Relaxed structures: Fm-3m Au(111) on P42/mnm FeGa3(111)

9 cells of Au(111) on 1 of FeGa3(111), with [1-10] along [1-10]; the film is strained by +3.2% and +0.0% in the plane and −2.1% along its normal. The learned potential PET-MAD placed the film on the substrate, for up to three pairs of terminations. DFT then relaxed up to 6 Å on each side of the interface, with the rest of the substrate held and the rest of the film rigid, and the same atoms of each slab alone.

The interface (45 Au, 28 Fe and 84 Ga atoms), relaxed in r2SCAN+rVV10:
157
Lattice="8.7224 0 0 4.3612 7.7951 0 0 0 50.4" pbc="T T F"
Ga 8.53 4.036 7.138
Ga 11.066 5.722 7.428
Ga 2.98 2.738 8.182
Ga 5.714 2.808 8.248
Fe 4.352 0.864 8.366
Ga 2.052 0.229 8.636
Ga 6.657 0.267 8.6
Ga 8.558 6.334 8.781
Fe 10.093 4.198 8.993
Fe 7.408 4.171 9.101
Ga 8.726 2.107 9.225
Fe 4.354 7.605 9.679
Ga 5.718 5.622 9.752
Ga 11.726 5.593 10.003
Ga 4.369 1.186 10.626
Ga 2.19 2.958 10.816
Ga 6.57 2.953 10.869
Ga 8.767 4.741 10.993
Ga 1.373 0.349 11.579
Ga 7.337 0.353 11.581
Fe 4.362 6.111 11.925
Ga 4.366 3.784 12.367
Fe 2.999 1.735 12.615
Fe 5.717 1.728 12.627
Ga 6.54 5.638 12.573
Ga 10.918 5.651 12.651
Ga 8.722 7.496 12.881
Fe 8.722 5.169 13.29
Ga 7.368 3.136 13.566
Ga 10.077 3.136 13.566
Ga 4.361 6.572 14.251
Ga 2.181 0.507 14.422
Ga 6.542 0.507 14.422
Ga 4.361 2.238 14.594
Ga 7.368 5.673 15.278
Ga 10.077 5.673 15.278
Fe 8.722 3.64 15.555
Ga 8.722 1.314 15.963
Ga 2.181 3.185 16.229
Ga 6.542 3.185 16.229
Fe 5.728 7.082 16.229
Fe 11.717 7.082 16.229
Ga 4.361 5.056 16.496
Fe 4.361 2.729 16.904
Ga 3.007 0.696 17.181
Ga 5.716 0.696 17.181
Ga 8.722 4.132 17.865
Ga 6.542 5.863 18.037
Ga 10.903 5.863 18.037
Ga 4.361 7.593 18.208
Ga 3.007 3.233 18.893
Ga 5.716 3.233 18.893
Fe 4.361 1.2 19.169
Ga 8.722 6.669 19.578
Ga 2.181 0.745 19.844
Ga 6.542 0.745 19.844
Fe 7.356 4.643 19.844
Fe 10.089 4.643 19.844
Ga 8.722 2.616 20.111
Fe 8.722 0.289 20.519
Ga 5.716 6.051 20.795
Ga 11.729 6.051 20.795
Ga 4.361 1.692 21.48
Ga 2.181 3.422 21.652
Ga 6.542 3.422 21.652
Ga 8.722 5.153 21.823
Ga 1.355 0.793 22.508
Ga 7.368 0.793 22.508
Fe 4.361 6.556 22.784
Ga 4.361 4.229 23.193
Fe 2.995 2.203 23.459
Fe 5.728 2.203 23.459
Ga 6.542 6.1 23.459
Ga 10.903 6.1 23.459
Ga 4.361 0.176 23.725
Fe 8.722 5.644 24.134
Ga 7.368 3.611 24.41
Ga 10.077 3.611 24.41
Ga 4.361 7.047 25.095
Ga 2.181 0.982 25.266
Ga 6.542 0.982 25.266
Ga 4.361 2.713 25.438
Ga 7.368 6.149 26.123
Ga 10.077 6.149 26.123
Fe 8.722 4.115 26.399
Ga 8.718 1.789 26.825
Ga 6.54 3.647 27.084
Ga 2.193 3.658 27.067
Fe 5.713 7.574 27.081
Fe 11.728 7.561 27.098
Ga 4.368 5.522 27.331
Fe 4.366 3.19 27.762
Ga 2.966 1.178 28.077
Ga 5.755 1.159 28.116
Ga 8.741 4.506 28.681
Ga 6.544 6.34 28.819
Ga 10.928 6.292 28.855
Ga 8.714 0.272 29.144
Ga 2.994 3.668 29.747
Ga 5.718 3.688 29.77
Fe 4.342 1.681 29.99
Ga 8.732 7.159 30.206
Fe 7.403 5.133 30.529
Fe 10.08 5.082 30.652
Ga 2.196 1.331 30.974
Ga 6.475 1.406 31.061
Ga 8.662 3.049 31.064
Fe 8.707 0.651 31.535
Ga 5.792 6.5 31.583
Ga 11.591 6.608 31.585
Ga 8.633 5.841 32.395
Au 6.208 3.943 32.495
Ga 2.251 4.007 32.547
Au 4.341 0.983 32.567
Au 1.539 1.624 33.648
Au 7.116 1.545 33.769
Au 4.312 6.722 33.791
Au 4.082 3.335 34.027
Au 8.642 3.93 34.055
Au 10.199 6.825 34.07
Au 7.12 6.867 34.069
Au 5.7 2.443 36.114
Au 8.583 2.337 36.245
Au 2.732 2.38 36.216
Au 7.141 4.991 36.223
Au 10.113 4.974 36.214
Au 4.282 5.073 36.155
Au 5.675 7.643 36.222
Au 8.633 7.706 36.241
Au 11.56 7.637 36.259
Au 2.772 0.706 38.52
Au 5.68 0.706 38.52
Au 8.587 0.706 38.52
Au 4.226 3.305 38.52
Au 7.134 3.305 38.52
Au 10.041 3.305 38.52
Au 5.68 5.903 38.52
Au 8.587 5.903 38.52
Au 11.495 5.903 38.52
Au 1.319 1.588 40.834
Au 4.226 1.588 40.834
Au 7.134 1.588 40.834
Au 2.773 4.186 40.834
Au 5.68 4.186 40.834
Au 8.588 4.186 40.834
Au 4.226 6.785 40.834
Au 7.134 6.785 40.834
Au 10.041 6.785 40.834
Au 2.774 2.464 43.2
Au 5.681 2.464 43.2
Au 8.589 2.464 43.2
Au 4.228 5.062 43.2
Au 7.135 5.062 43.2
Au 10.043 5.062 43.2
Au 5.681 7.661 43.2
Au 8.589 7.661 43.2
Au 11.496 7.661 43.2

The slab of P42/mnm FeGa3(111) alone (28 Fe and 84 Ga atoms), relaxed in r2SCAN+rVV10:
112
Lattice="8.7224 0 0 4.3612 7.7951 0 0 0 40.32" pbc="T T F"
Ga 8.53 4.036 7.459
Ga 11.066 5.722 7.749
Ga 2.98 2.738 8.504
Ga 5.714 2.808 8.569
Fe 4.352 0.864 8.688
Ga 6.657 0.267 8.921
Ga 2.052 0.229 8.957
Ga 8.558 6.334 9.103
Fe 10.093 4.198 9.315
Fe 7.408 4.171 9.422
Ga 8.726 2.107 9.546
Fe 4.354 7.605 10.001
Ga 5.718 5.622 10.073
Ga 11.726 5.593 10.325
Ga 4.369 1.186 10.947
Ga 2.19 2.958 11.138
Ga 6.57 2.953 11.191
Ga 8.767 4.741 11.314
Ga 1.373 0.349 11.901
Ga 7.337 0.353 11.903
Fe 4.362 6.111 12.247
Ga 4.366 3.784 12.688
Fe 2.999 1.735 12.937
Fe 5.717 1.728 12.949
Ga 6.54 5.638 12.895
Ga 10.918 5.651 12.972
Ga 8.722 7.496 13.203
Fe 8.722 5.169 13.611
Ga 7.368 3.136 13.887
Ga 10.077 3.136 13.887
Ga 4.361 6.572 14.572
Ga 2.181 0.507 14.744
Ga 6.542 0.507 14.744
Ga 4.361 2.238 14.915
Ga 7.368 5.673 15.6
Ga 10.077 5.673 15.6
Fe 8.722 3.64 15.876
Ga 8.722 1.314 16.285
Ga 2.181 3.185 16.551
Ga 6.542 3.185 16.551
Fe 5.728 7.082 16.551
Fe 11.717 7.082 16.551
Ga 4.361 5.056 16.817
Fe 4.361 2.729 17.226
Ga 3.007 0.696 17.502
Ga 5.716 0.696 17.502
Ga 8.722 4.132 18.187
Ga 6.542 5.863 18.358
Ga 10.903 5.863 18.358
Ga 4.361 7.593 18.53
Ga 3.007 3.233 19.215
Ga 5.716 3.233 19.215
Fe 4.361 1.2 19.491
Ga 8.722 6.669 19.899
Ga 2.181 0.745 20.166
Ga 6.542 0.745 20.166
Fe 7.356 4.643 20.166
Fe 10.089 4.643 20.166
Ga 8.722 2.616 20.432
Fe 8.722 0.289 20.841
Ga 5.716 6.051 21.117
Ga 11.729 6.051 21.117
Ga 4.361 1.692 21.802
Ga 2.181 3.422 21.973
Ga 6.542 3.422 21.973
Ga 8.722 5.153 22.145
Ga 1.355 0.793 22.829
Ga 7.368 0.793 22.829
Fe 4.361 6.556 23.106
Ga 4.361 4.229 23.514
Fe 2.995 2.203 23.781
Fe 5.728 2.203 23.781
Ga 6.542 6.1 23.781
Ga 10.903 6.1 23.781
Ga 4.361 0.176 24.047
Fe 8.722 5.644 24.455
Ga 7.368 3.611 24.732
Ga 10.077 3.611 24.732
Ga 4.361 7.047 25.416
Ga 2.181 0.982 25.588
Ga 6.542 0.982 25.588
Ga 4.361 2.713 25.759
Ga 7.368 6.149 26.444
Ga 10.077 6.149 26.444
Fe 8.722 4.115 26.721
Ga 8.709 1.788 27.146
Ga 2.204 3.61 27.264
Fe 5.728 7.57 27.402
Fe 11.697 7.576 27.416
Ga 6.561 3.663 27.46
Ga 4.356 5.544 27.68
Fe 4.381 3.187 28.058
Ga 2.97 1.181 28.471
Ga 5.707 1.204 28.465
Ga 8.761 4.548 29.059
Ga 6.608 6.323 29.135
Ga 10.817 6.427 29.222
Ga 8.694 0.26 29.396
Ga 2.975 3.858 29.726
Ga 5.681 3.672 30.271
Fe 4.247 1.779 30.49
Ga 8.685 7.199 30.851
Fe 7.363 5.117 30.952
Fe 10.168 5.08 31.059
Ga 2.144 1.122 31.255
Ga 8.619 2.985 31.336
Ga 6.403 1.322 31.408
Fe 8.661 0.603 31.676
Ga 5.674 6.462 31.782
Ga 11.664 6.574 31.903
Ga 2.826 3.416 32.088
Ga 8.641 5.303 32.824

The strained slab of Fm-3m Au(111) alone (45 Au atoms), relaxed in r2SCAN+rVV10:
45
Lattice="8.7224 0 0 4.3612 7.7951 0 0 0 22.4" pbc="T T F"
Au 1.33 1.481 6.6
Au 4.238 1.48 6.6
Au 7.145 1.481 6.6
Au 2.785 4.079 6.6
Au 5.692 4.078 6.6
Au 8.6 4.08 6.6
Au 4.238 6.676 6.601
Au 7.145 6.678 6.6
Au 10.053 6.678 6.6
Au 2.804 2.39 8.915
Au 5.711 2.389 8.915
Au 8.619 2.39 8.915
Au 4.258 4.987 8.915
Au 7.166 4.989 8.915
Au 10.073 4.988 8.915
Au 5.712 7.587 8.915
Au 8.619 7.587 8.915
Au 11.527 7.586 8.915
Au 2.812 0.689 11.201
Au 5.719 0.689 11.201
Au 8.627 0.689 11.201
Au 4.265 3.287 11.201
Au 7.173 3.287 11.201
Au 10.08 3.287 11.201
Au 5.719 5.886 11.201
Au 8.627 5.886 11.201
Au 11.534 5.886 11.201
Au 1.358 1.571 13.514
Au 4.266 1.571 13.514
Au 7.173 1.571 13.514
Au 2.812 4.169 13.514
Au 5.719 4.169 13.514
Au 8.627 4.169 13.514
Au 4.266 6.767 13.514
Au 7.173 6.767 13.514
Au 10.081 6.767 13.514
Au 2.813 2.446 15.88
Au 5.721 2.446 15.88
Au 8.628 2.446 15.88
Au 4.267 5.045 15.88
Au 7.175 5.045 15.88
Au 10.082 5.045 15.88
Au 5.721 7.643 15.88
Au 8.628 7.643 15.88
Au 11.536 7.643 15.88

The interface (45 Au, 28 Fe and 84 Ga atoms), relaxed in r2SCAN+rVV10:
157
Lattice="8.7224 0 0 4.3612 7.7951 0 0 0 50.4" pbc="T T F"
Ga 10.924 5.12 7.203
Ga 4.217 6.536 7.516
Ga 2.923 2.699 8.191
Ga 5.749 2.848 8.243
Fe 4.367 0.881 8.36
Ga 8.668 6.261 8.531
Ga 2.164 0.162 8.685
Ga 6.554 0.242 8.753
Ga 8.719 2.065 8.994
Fe 9.943 4.152 9.035
Fe 7.532 4.137 9.118
Fe 4.374 7.55 9.537
Ga 5.764 5.511 9.86
Ga 11.694 5.523 9.955
Ga 4.37 1.202 10.617
Ga 2.116 2.92 10.816
Ga 6.628 2.917 10.847
Ga 8.739 4.817 11.011
Ga 1.365 0.308 11.549
Ga 7.371 0.311 11.565
Fe 4.361 6.081 11.883
Ga 4.366 3.753 12.326
Fe 2.985 1.719 12.593
Fe 5.738 1.713 12.601
Ga 6.524 5.641 12.608
Ga 10.92 5.647 12.632
Ga 8.722 7.496 12.87
Fe 8.722 5.169 13.279
Ga 7.368 3.136 13.555
Ga 10.077 3.136 13.555
Ga 4.361 6.572 14.24
Ga 2.181 0.507 14.411
Ga 6.542 0.507 14.411
Ga 4.361 2.238 14.583
Ga 7.368 5.673 15.267
Ga 10.077 5.673 15.267
Fe 8.722 3.64 15.544
Ga 8.722 1.314 15.952
Ga 2.181 3.185 16.219
Ga 6.542 3.185 16.219
Fe 5.728 7.082 16.219
Fe 11.717 7.082 16.219
Ga 4.361 5.056 16.485
Fe 4.361 2.729 16.893
Ga 3.007 0.696 17.17
Ga 5.716 0.696 17.17
Ga 8.722 4.132 17.854
Ga 6.542 5.863 18.026
Ga 10.903 5.863 18.026
Ga 4.361 7.593 18.197
Ga 3.007 3.233 18.882
Ga 5.716 3.233 18.882
Fe 4.361 1.2 19.159
Ga 8.722 6.669 19.567
Ga 2.181 0.745 19.833
Ga 6.542 0.745 19.833
Fe 7.356 4.643 19.833
Fe 10.089 4.643 19.833
Ga 8.722 2.616 20.1
Fe 8.722 0.289 20.508
Ga 5.716 6.051 20.784
Ga 11.729 6.051 20.784
Ga 4.361 1.692 21.469
Ga 2.181 3.422 21.641
Ga 6.542 3.422 21.641
Ga 8.722 5.153 21.812
Ga 1.355 0.793 22.497
Ga 7.368 0.793 22.497
Fe 4.361 6.556 22.773
Ga 4.361 4.229 23.182
Fe 2.995 2.203 23.448
Fe 5.728 2.203 23.448
Ga 6.542 6.1 23.448
Ga 10.903 6.1 23.448
Ga 4.361 0.176 23.715
Fe 8.722 5.644 24.123
Ga 7.368 3.611 24.399
Ga 10.077 3.611 24.399
Ga 4.361 7.047 25.084
Ga 2.181 0.982 25.256
Ga 6.542 0.982 25.256
Ga 4.361 2.713 25.427
Ga 7.368 6.149 26.112
Ga 10.077 6.149 26.112
Fe 8.722 4.115 26.388
Ga 8.72 1.788 26.812
Ga 2.197 3.643 26.999
Ga 6.536 3.664 27.071
Fe 5.734 7.566 27.078
Fe 11.715 7.567 27.075
Ga 4.37 5.549 27.349
Fe 4.364 3.22 27.73
Ga 3.02 1.17 28.041
Ga 5.73 1.189 28.06
Ga 8.719 4.54 28.691
Ga 6.599 6.37 28.867
Ga 10.841 6.384 28.854
Ga 8.716 0.269 29.084
Ga 2.968 3.732 29.585
Ga 5.696 3.777 29.791
Fe 4.364 1.702 30.002
Fe 7.434 5.131 30.615
Fe 10.047 5.136 30.642
Ga 8.707 7.158 30.552
Ga 2.123 1.271 30.763
Ga 6.631 1.483 30.789
Ga 8.735 3.12 31.168
Fe 8.716 0.676 31.423
Ga 5.702 6.436 31.527
Ga 11.595 6.67 31.521
Ga 2.73 3.998 32.103
Ga 4.413 1.751 32.257
Au 7.263 5.214 33.367
Au 1.345 0.081 33.748
Au 7.073 0.258 33.691
Au 8.725 2.688 33.738
Au 4.373 5.306 33.719
Au 10.04 5.389 33.705
Au 5.918 2.846 33.911
Au 8.559 7.695 33.925
Au 2.824 2.508 34.054
Au 5.732 0.942 36.145
Au 8.62 0.932 36.112
Au 10.097 3.575 36.149
Au 5.77 6.128 36.091
Au 11.565 6.171 36.063
Au 2.785 0.862 36.229
Au 4.317 3.603 36.185
Au 7.262 3.587 36.17
Au 8.651 6.076 36.156
Au 1.361 1.82 38.445
Au 4.268 1.82 38.445
Au 7.176 1.82 38.445
Au 2.815 4.419 38.445
Au 5.722 4.419 38.445
Au 8.63 4.419 38.445
Au 4.268 7.017 38.445
Au 7.176 7.017 38.445
Au 10.083 7.017 38.445
Au 1.361 0.104 40.758
Au 4.269 0.104 40.758
Au 7.176 0.104 40.758
Au 2.815 2.702 40.758
Au 5.722 2.702 40.758
Au 8.63 2.702 40.758
Au 4.269 5.3 40.758
Au 7.176 5.3 40.758
Au 10.084 5.3 40.758
Au 2.816 0.979 43.124
Au 5.724 0.979 43.124
Au 8.631 0.979 43.124
Au 4.27 3.578 43.124
Au 7.177 3.578 43.124
Au 10.085 3.578 43.124
Au 5.724 6.176 43.124
Au 8.631 6.176 43.124
Au 11.539 6.176 43.124

The slab of P42/mnm FeGa3(111) alone (28 Fe and 84 Ga atoms), relaxed in r2SCAN+rVV10:
112
Lattice="8.7224 0 0 4.3612 7.7951 0 0 0 38.4" pbc="T T F"
Ga 10.924 5.12 6.572
Ga 4.217 6.536 6.885
Ga 2.923 2.699 7.56
Ga 5.749 2.848 7.613
Fe 4.367 0.881 7.729
Ga 8.668 6.261 7.9
Ga 2.164 0.162 8.055
Ga 6.554 0.242 8.122
Ga 8.719 2.065 8.363
Fe 9.943 4.152 8.404
Fe 7.532 4.137 8.488
Fe 4.374 7.55 8.907
Ga 5.764 5.511 9.229
Ga 11.694 5.523 9.325
Ga 4.37 1.202 9.987
Ga 2.116 2.92 10.186
Ga 6.628 2.917 10.216
Ga 8.739 4.817 10.38
Ga 1.365 0.308 10.919
Ga 7.371 0.311 10.934
Fe 4.361 6.081 11.252
Ga 4.366 3.753 11.695
Fe 2.985 1.719 11.962
Fe 5.738 1.713 11.97
Ga 6.524 5.641 11.977
Ga 10.92 5.647 12.001
Ga 8.722 7.496 12.239
Fe 8.722 5.169 12.648
Ga 7.368 3.136 12.924
Ga 10.077 3.136 12.924
Ga 4.361 6.572 13.609
Ga 2.181 0.507 13.78
Ga 6.542 0.507 13.78
Ga 4.361 2.238 13.952
Ga 7.368 5.673 14.637
Ga 10.077 5.673 14.637
Fe 8.722 3.64 14.913
Ga 8.722 1.314 15.322
Ga 2.181 3.185 15.588
Ga 6.542 3.185 15.588
Fe 5.728 7.082 15.588
Fe 11.717 7.082 15.588
Ga 4.361 5.056 15.854
Fe 4.361 2.729 16.263
Ga 3.007 0.696 16.539
Ga 5.716 0.696 16.539
Ga 8.722 4.132 17.224
Ga 6.542 5.863 17.395
Ga 10.903 5.863 17.395
Ga 4.361 7.593 17.567
Ga 3.007 3.233 18.252
Ga 5.716 3.233 18.252
Fe 4.361 1.2 18.528
Ga 8.722 6.669 18.936
Ga 2.181 0.745 19.203
Ga 6.542 0.745 19.203
Fe 7.356 4.643 19.203
Fe 10.089 4.643 19.203
Ga 8.722 2.616 19.469
Fe 8.722 0.289 19.878
Ga 5.716 6.051 20.154
Ga 11.729 6.051 20.154
Ga 4.361 1.692 20.838
Ga 2.181 3.422 21.01
Ga 6.542 3.422 21.01
Ga 8.722 5.153 21.181
Ga 1.355 0.793 21.866
Ga 7.368 0.793 21.866
Fe 4.361 6.556 22.143
Ga 4.361 4.229 22.551
Fe 2.995 2.203 22.817
Fe 5.728 2.203 22.817
Ga 6.542 6.1 22.817
Ga 10.903 6.1 22.817
Ga 4.361 0.176 23.084
Fe 8.722 5.644 23.492
Ga 7.368 3.611 23.769
Ga 10.077 3.611 23.769
Ga 4.361 7.047 24.453
Ga 2.181 0.982 24.625
Ga 6.542 0.982 24.625
Ga 4.361 2.713 24.796
Ga 7.368 6.149 25.481
Ga 10.077 6.149 25.481
Fe 8.722 4.115 25.757
Ga 8.717 1.787 26.174
Ga 2.205 3.647 26.396
Ga 6.521 3.664 26.434
Fe 5.743 7.578 26.43
Fe 11.699 7.575 26.445
Ga 4.366 5.567 26.749
Fe 4.36 3.233 27.16
Ga 2.99 1.215 27.509
Ga 5.737 1.216 27.507
Ga 8.747 4.495 28.009
Ga 6.664 6.395 28.18
Ga 10.833 6.418 28.25
Ga 8.742 0.254 28.421
Ga 2.957 3.783 29.069
Ga 5.775 3.791 29.196
Fe 4.392 1.773 29.505
Fe 7.578 5.171 29.916
Fe 9.888 5.179 30.005
Ga 8.689 7.283 30.033
Ga 2.157 1.329 30.35
Ga 6.531 1.321 30.388
Ga 8.628 3.001 30.591
Fe 8.709 0.553 30.683
Ga 5.778 6.449 30.769
Ga 11.628 6.55 30.909
Ga 4.29 2.838 31.545
Ga 10.833 3.968 31.759
